Relaxed point defects in Ta2Si (I4/mcm)

Each is one defect in a periodic cell, named by the atoms that it adds and removes. Nearby atoms may have rearranged, and its site needn't be the most stable one. Unless it was free, the lattice is the bulk crystal's, which may come from another functional.

One interstitial O atom (OSi16Ta32), relaxed in r2SCAN with the lattice free:
49
Lattice="6.1929 -6.1929 5.0614 6.1929 6.1929 5.0614 -6.1929 6.1929 5.0614" pbc="T T T"
Ta 1.998 -1.103 2.522
Ta 0.947 2.13 2.523
Si 3.077 3.096 3.784
Ta 5.17 -4.128 5.045
Ta 4.101 -1.024 5.03
Ta 2.077 1 5.03
Ta -1.027 2.07 5.045
Ta 1.007 4.104 5.045
Ta -2.013 5.09 5.043
Ta 4.093 5.173 5.047
Ta 5.162 2.062 5.061
Si 6.181 -0.012 6.313
Si 3.089 3.08 6.313
O -3.104 6.181 6.313
Si 0.026 6.181 6.313
Si 6.151 6.181 6.313
Ta 5.162 -2.085 7.565
Ta 2.077 -1.024 7.597
Ta 8.273 -1.016 7.58
Ta 4.101 1 7.597
Ta 1.015 2.062 7.565
Ta 7.204 2.07 7.581
Ta -0.963 4.039 7.585
Ta 5.17 4.104 7.581
Ta 2.084 5.173 7.58
Ta 4.093 7.189 7.58
Ta -2.013 7.272 7.583
Ta 1.007 8.258 7.581
Si 6.197 -0.001 8.842
Si 3.1 3.096 8.842
Si 9.293 3.073 8.845
Si 0.004 6.17 8.845
Si 6.173 6.192 8.845
Si 3.077 9.266 8.842
Ta 8.277 0.996 10.108
Ta 1.998 1.079 10.105
Ta 5.23 2.13 10.103
Ta 1.012 4.099 10.107
Ta 7.208 4.108 10.123
Ta 4.097 5.176 10.108
Ta 2.081 7.186 10.108
Ta 0.947 10.232 10.103
Si 3.089 3.118 11.375
Si 9.282 3.089 11.375
Si 6.189 6.181 11.375
Si 3.089 9.244 11.375
Ta 5.166 4.099 12.643
Ta 4.097 7.186 12.641
Si 6.173 6.17 13.904
